Relaxed structures from a DFT study of SiOC(CF3)(CHC(CF3)(O)) adsorbed on Ru(0001)

They can include metastable forms and reference structures, such as a clean host or a free molecule. Learned potentials proposed many of the starting structures, and made any amorphous part.

A slab (C5F6HO2Ru100Si), relaxed in rev-vdW-DF2 with the first 50 atoms held:
115
Lattice="13.5531 0 0 -6.7765 11.7373 0 0 0 25" pbc="T T F"
Ru 0 1.565 6
Ru 2.711 1.565 6
Ru 5.421 1.565 6
Ru 8.132 1.565 6
Ru 10.842 1.565 6
Ru -1.355 3.912 6
Ru 1.355 3.912 6
Ru 4.066 3.912 6
Ru 6.777 3.912 6
Ru 9.487 3.912 6
Ru -2.711 6.26 6
Ru 0 6.26 6
Ru 2.711 6.26 6
Ru 5.421 6.26 6
Ru 8.132 6.26 6
Ru -4.066 8.607 6
Ru -1.355 8.607 6
Ru 1.355 8.607 6
Ru 4.066 8.607 6
Ru 6.776 8.607 6
Ru -5.421 10.955 6
Ru -2.711 10.955 6
Ru 0 10.955 6
Ru 2.711 10.955 6
Ru 5.421 10.955 6
Ru 1.355 0.782 8.138
Ru 4.066 0.782 8.138
Ru 6.777 0.782 8.138
Ru 9.487 0.782 8.138
Ru 12.198 0.782 8.138
Ru 0 3.13 8.138
Ru 2.711 3.13 8.138
Ru 5.421 3.13 8.138
Ru 8.132 3.13 8.138
Ru 10.843 3.13 8.138
Ru -1.355 5.477 8.138
Ru 1.355 5.477 8.138
Ru 4.066 5.477 8.138
Ru 6.777 5.477 8.138
Ru 9.487 5.477 8.138
Ru -2.711 7.825 8.138
Ru 0 7.825 8.138
Ru 2.711 7.825 8.138
Ru 5.421 7.825 8.138
Ru 8.132 7.825 8.138
Ru -4.066 10.172 8.138
Ru -1.355 10.172 8.138
Ru 1.355 10.172 8.138
Ru 4.066 10.172 8.138
Ru 6.777 10.172 8.138
Ru 1.356 3.891 10.249
Ru 6.786 8.625 10.24
Ru -0.007 1.562 10.282
Ru 2.714 1.558 10.284
Ru 5.42 1.57 10.286
Ru 8.133 1.57 10.277
Ru 10.842 1.566 10.273
Ru -1.358 3.913 10.28
Ru 4.061 3.919 10.268
Ru 6.774 3.907 10.276
Ru 9.484 3.911 10.273
Ru 2.723 6.248 10.263
Ru 5.402 6.238 10.284
Ru -2.715 6.263 10.284
Ru -0.003 6.254 10.268
Ru 8.132 6.257 10.278
Ru -4.055 8.605 10.273
Ru -1.362 8.609 10.277
Ru 1.34 8.629 10.251
Ru 4.073 8.613 10.288
Ru -5.417 10.961 10.281
Ru -2.709 10.957 10.279
Ru -0.007 10.962 10.278
Ru 2.709 10.95 10.281
Ru 5.42 10.951 10.277
Ru 1.357 0.791 12.341
Ru 4.07 0.775 12.342
Ru 6.772 0.8 12.343
Ru 9.487 0.794 12.341
Ru 12.198 0.783 12.341
Ru -0.018 3.094 12.336
Ru 2.713 3.091 12.326
Ru 5.425 3.127 12.345
Ru 8.136 3.121 12.345
Ru 10.84 3.128 12.339
Ru 1.337 5.434 12.346
Ru -1.383 5.468 12.34
Ru 6.805 5.47 12.346
Ru 9.48 5.472 12.341
Ru -2.724 7.834 12.337
Ru 5.559 7.777 12.324
Ru 8.145 7.829 12.331
Ru -4.062 10.169 12.34
Ru -1.359 10.177 12.34
Ru 1.325 10.234 12.336
Ru 6.805 10.183 12.337
Ru 0.027 7.843 12.364
Ru 2.586 7.826 12.357
Ru 4.056 10.224 12.423
Ru 4.075 5.525 12.494
Si 4.195 8.494 14.044
O 1.318 7.458 14.133
C 1.338 6.092 14.364
C 2.599 5.367 14.469
C 3.922 5.954 14.646
H 2.49 4.341 14.834
F -1.006 5.991 14.923
F 4.832 3.796 15.209
O 3.969 7.278 15.18
C 0.259 5.654 15.346
F 6.163 5.533 15.366
F 0.259 4.314 15.542
C 4.876 5.129 15.507
F 0.423 6.249 16.545
F 4.57 5.236 16.82

A slab (C5F6HO2Ru100Si), relaxed in rev-vdW-DF2 with the first 50 atoms held:
115
Lattice="13.5531 0 0 -6.7765 11.7373 0 0 0 25" pbc="T T F"
Ru 0 1.565 6
Ru 2.711 1.565 6
Ru 5.421 1.565 6
Ru 8.132 1.565 6
Ru 10.842 1.565 6
Ru -1.355 3.912 6
Ru 1.355 3.912 6
Ru 4.066 3.912 6
Ru 6.777 3.912 6
Ru 9.487 3.912 6
Ru -2.711 6.26 6
Ru 0 6.26 6
Ru 2.711 6.26 6
Ru 5.421 6.26 6
Ru 8.132 6.26 6
Ru -4.066 8.607 6
Ru -1.355 8.607 6
Ru 1.355 8.607 6
Ru 4.066 8.607 6
Ru 6.776 8.607 6
Ru -5.421 10.955 6
Ru -2.711 10.955 6
Ru 0 10.955 6
Ru 2.711 10.955 6
Ru 5.421 10.955 6
Ru 1.355 0.782 8.138
Ru 4.066 0.782 8.138
Ru 6.777 0.782 8.138
Ru 9.487 0.782 8.138
Ru 12.198 0.782 8.138
Ru 0 3.13 8.138
Ru 2.711 3.13 8.138
Ru 5.421 3.13 8.138
Ru 8.132 3.13 8.138
Ru 10.843 3.13 8.138
Ru -1.355 5.477 8.138
Ru 1.355 5.477 8.138
Ru 4.066 5.477 8.138
Ru 6.777 5.477 8.138
Ru 9.487 5.477 8.138
Ru -2.711 7.825 8.138
Ru 0 7.825 8.138
Ru 2.711 7.825 8.138
Ru 5.421 7.825 8.138
Ru 8.132 7.825 8.138
Ru -4.066 10.172 8.138
Ru -1.355 10.172 8.138
Ru 1.355 10.172 8.138
Ru 4.066 10.172 8.138
Ru 6.777 10.172 8.138
Ru 2.727 6.281 10.246
Ru -0.001 1.57 10.264
Ru 2.708 1.558 10.273
Ru 5.416 1.563 10.268
Ru 8.13 1.564 10.276
Ru 10.845 1.558 10.271
Ru -1.354 3.897 10.272
Ru 1.342 3.894 10.275
Ru 4.064 3.911 10.273
Ru 6.77 3.917 10.277
Ru 9.479 3.918 10.272
Ru -2.724 6.262 10.292
Ru 0.018 6.266 10.273
Ru 5.433 6.258 10.277
Ru 8.138 6.26 10.278
Ru -4.071 8.611 10.279
Ru -1.364 8.606 10.274
Ru 1.365 8.608 10.267
Ru 4.07 8.614 10.284
Ru 6.779 8.608 10.28
Ru 5.425 10.948 10.284
Ru -5.421 10.956 10.283
Ru -2.713 10.959 10.273
Ru -0.002 10.955 10.268
Ru 2.708 10.955 10.28
Ru 9.475 0.739 12.332
Ru 12.203 0.747 12.33
Ru 1.356 0.785 12.341
Ru 4.065 0.779 12.344
Ru 6.762 0.771 12.328
Ru 2.727 3.115 12.338
Ru 5.393 3.125 12.331
Ru 8.08 3.11 12.328
Ru 1.497 5.422 12.339
Ru -1.359 5.495 12.328
Ru 4.093 5.476 12.334
Ru 6.76 5.491 12.334
Ru 2.746 7.842 12.341
Ru 5.426 7.822 12.34
Ru 8.133 7.83 12.34
Ru -2.74 7.867 12.34
Ru -4.071 10.191 12.345
Ru -1.36 10.186 12.337
Ru 1.358 10.177 12.336
Ru 4.067 10.18 12.343
Ru 6.785 10.161 12.344
Ru 10.807 3.058 12.412
Ru -0.021 3.181 12.441
Ru 9.518 5.461 12.409
Ru -0.025 7.926 12.389
Si 0.325 6.375 14.094
O 9.943 4.992 14.365
C 11.589 3.102 14.483
C 10.272 3.697 14.481
C -0.651 3.784 14.456
O -0.87 5.214 14.572
F 7.957 3.155 14.818
H 11.624 2.099 14.92
F 9.413 1.597 15.341
C 9.234 2.94 15.31
F 0.442 1.985 15.576
C 0.238 3.325 15.614
F 1.45 3.931 15.617
F 9.222 3.38 16.579
F -0.338 3.607 16.816

A slab (C5F6HO2Ru100Si), relaxed in rev-vdW-DF2 with the first 50 atoms held:
115
Lattice="13.5531 0 0 -6.7765 11.7373 0 0 0 25" pbc="T T F"
Ru 0 1.565 6
Ru 2.711 1.565 6
Ru 5.421 1.565 6
Ru 8.132 1.565 6
Ru 10.842 1.565 6
Ru -1.355 3.912 6
Ru 1.355 3.912 6
Ru 4.066 3.912 6
Ru 6.777 3.912 6
Ru 9.487 3.912 6
Ru -2.711 6.26 6
Ru 0 6.26 6
Ru 2.711 6.26 6
Ru 5.421 6.26 6
Ru 8.132 6.26 6
Ru -4.066 8.607 6
Ru -1.355 8.607 6
Ru 1.355 8.607 6
Ru 4.066 8.607 6
Ru 6.776 8.607 6
Ru -5.421 10.955 6
Ru -2.711 10.955 6
Ru 0 10.955 6
Ru 2.711 10.955 6
Ru 5.421 10.955 6
Ru 1.355 0.782 8.138
Ru 4.066 0.782 8.138
Ru 6.777 0.782 8.138
Ru 9.487 0.782 8.138
Ru 12.198 0.782 8.138
Ru 0 3.13 8.138
Ru 2.711 3.13 8.138
Ru 5.421 3.13 8.138
Ru 8.132 3.13 8.138
Ru 10.843 3.13 8.138
Ru -1.355 5.477 8.138
Ru 1.355 5.477 8.138
Ru 4.066 5.477 8.138
Ru 6.777 5.477 8.138
Ru 9.487 5.477 8.138
Ru -2.711 7.825 8.138
Ru 0 7.825 8.138
Ru 2.711 7.825 8.138
Ru 5.421 7.825 8.138
Ru 8.132 7.825 8.138
Ru -4.066 10.172 8.138
Ru -1.355 10.172 8.138
Ru 1.355 10.172 8.138
Ru 4.066 10.172 8.138
Ru 6.777 10.172 8.138
Ru 0.014 6.28 10.244
Ru -0.004 1.558 10.278
Ru 2.704 1.564 10.272
Ru 5.415 1.571 10.276
Ru 8.135 1.561 10.273
Ru 10.838 1.575 10.274
Ru -1.358 3.898 10.263
Ru 1.359 3.912 10.271
Ru 4.064 3.913 10.279
Ru 6.778 3.909 10.284
Ru 9.478 3.904 10.29
Ru -2.705 6.261 10.273
Ru 2.72 6.259 10.27
Ru 5.422 6.259 10.279
Ru 8.125 6.265 10.284
Ru -4.074 8.61 10.267
Ru -1.351 8.607 10.269
Ru 1.358 8.615 10.294
Ru 4.067 8.606 10.278
Ru 6.773 8.613 10.28
Ru 2.714 10.947 10.274
Ru -5.425 10.959 10.273
Ru -2.715 10.953 10.262
Ru -0.004 10.952 10.271
Ru 5.419 10.957 10.279
Ru 1.35 0.782 12.344
Ru 4.043 0.78 12.328
Ru 6.719 0.763 12.321
Ru 12.217 0.784 12.34
Ru 0.018 3.114 12.337
Ru 2.705 3.126 12.34
Ru 5.386 3.142 12.338
Ru -1.21 5.416 12.332
Ru 1.374 5.478 12.331
Ru 4.071 5.479 12.342
Ru 6.748 5.497 12.337
Ru 0.024 7.841 12.343
Ru 2.717 7.814 12.338
Ru 5.424 7.823 12.343
Ru 8.098 7.849 12.34
Ru 1.353 10.142 12.332
Ru 4.081 10.149 12.335
Ru -4.071 10.19 12.336
Ru -1.36 10.16 12.325
Ru 6.768 10.185 12.344
Ru 9.493 0.763 12.356
Ru 10.833 3.191 12.418
Ru 9.448 5.484 12.353
Ru -2.747 7.923 12.391
Ru 8.082 3.094 12.471
Si -2.365 6.374 14.089
O 9.142 0.875 14.349
C 10.185 3.759 14.44
C 8.357 1.929 14.546
C 8.772 3.285 14.549
O 9.992 5.221 14.564
F 6.489 0.48 14.936
H 8.114 3.973 15.09
C 7.137 1.593 15.411
F 6.225 2.587 15.486
F 11.41 2.025 15.55
C 11.074 3.328 15.615
F -1.324 4.048 15.669
F 7.533 1.302 16.665
F 10.444 3.524 16.808

A slab (C5F6HO2Ru100Si), relaxed in rev-vdW-DF2 with the first 50 atoms held:
115
Lattice="13.5531 0 0 -6.7765 11.7373 0 0 0 25" pbc="T T F"
Ru 0 1.565 6
Ru 2.711 1.565 6
Ru 5.421 1.565 6
Ru 8.132 1.565 6
Ru 10.842 1.565 6
Ru -1.355 3.912 6
Ru 1.355 3.912 6
Ru 4.066 3.912 6
Ru 6.777 3.912 6
Ru 9.487 3.912 6
Ru -2.711 6.26 6
Ru 0 6.26 6
Ru 2.711 6.26 6
Ru 5.421 6.26 6
Ru 8.132 6.26 6
Ru -4.066 8.607 6
Ru -1.355 8.607 6
Ru 1.355 8.607 6
Ru 4.066 8.607 6
Ru 6.776 8.607 6
Ru -5.421 10.955 6
Ru -2.711 10.955 6
Ru 0 10.955 6
Ru 2.711 10.955 6
Ru 5.421 10.955 6
Ru 1.355 0.782 8.138
Ru 4.066 0.782 8.138
Ru 6.777 0.782 8.138
Ru 9.487 0.782 8.138
Ru 12.198 0.782 8.138
Ru 0 3.13 8.138
Ru 2.711 3.13 8.138
Ru 5.421 3.13 8.138
Ru 8.132 3.13 8.138
Ru 10.843 3.13 8.138
Ru -1.355 5.477 8.138
Ru 1.355 5.477 8.138
Ru 4.066 5.477 8.138
Ru 6.777 5.477 8.138
Ru 9.487 5.477 8.138
Ru -2.711 7.825 8.138
Ru 0 7.825 8.138
Ru 2.711 7.825 8.138
Ru 5.421 7.825 8.138
Ru 8.132 7.825 8.138
Ru -4.066 10.172 8.138
Ru -1.355 10.172 8.138
Ru 1.355 10.172 8.138
Ru 4.066 10.172 8.138
Ru 6.777 10.172 8.138
Ru -1.369 8.625 10.24
Ru 4.076 8.627 10.238
Ru 0.005 1.558 10.274
Ru 2.709 1.57 10.286
Ru 5.42 1.567 10.277
Ru 8.127 1.56 10.268
Ru 10.838 1.563 10.277
Ru -1.356 3.914 10.278
Ru 1.35 3.919 10.271
Ru 4.064 3.906 10.283
Ru 6.771 3.91 10.275
Ru 9.481 3.919 10.281
Ru -0.004 6.25 10.267
Ru 2.709 6.247 10.268
Ru -2.703 6.253 10.281
Ru 5.426 6.258 10.275
Ru 8.13 6.263 10.281
Ru -4.074 8.606 10.272
Ru 1.351 8.607 10.279
Ru 6.783 8.608 10.266
Ru -5.419 10.955 10.28
Ru -2.718 10.966 10.28
Ru -0.003 10.955 10.279
Ru 2.707 10.95 10.281
Ru 5.421 10.963 10.289
Ru 1.367 0.753 12.337
Ru 4.061 0.789 12.347
Ru 6.775 0.786 12.343
Ru 9.476 0.767 12.334
Ru 12.199 0.751 12.332
Ru -0.012 3.111 12.348
Ru 2.721 3.134 12.348
Ru 5.423 3.123 12.345
Ru 8.109 3.124 12.331
Ru 10.788 3.113 12.33
Ru 4.099 5.473 12.341
Ru 6.78 5.473 12.341
Ru 9.461 5.496 12.336
Ru -2.724 7.842 12.33
Ru -0.119 7.814 12.322
Ru 2.841 7.782 12.322
Ru 5.43 7.829 12.328
Ru 8.128 7.829 12.342
Ru -4.064 10.165 12.342
Ru -1.387 10.189 12.337
Ru 4.086 10.186 12.341
Ru 6.781 10.166 12.338
Ru 1.377 5.548 12.412
Ru 1.346 10.211 12.422
Ru -1.357 5.452 12.512
Si 1.402 8.437 14.033
O -0.45 3.225 14.312
C -1.084 4.395 14.509
C -0.41 5.652 14.576
C 1.067 5.879 14.567
F 10.463 3.18 14.955
F 2.086 3.7 15.028
H -0.964 6.448 15.082
O 1.28 7.203 15.15
C -2.31 4.221 15.403
C 1.951 4.989 15.46
F 10.453 5.316 15.469
F 3.207 5.493 15.533
F -1.94 3.906 16.66
F 1.467 4.915 16.723
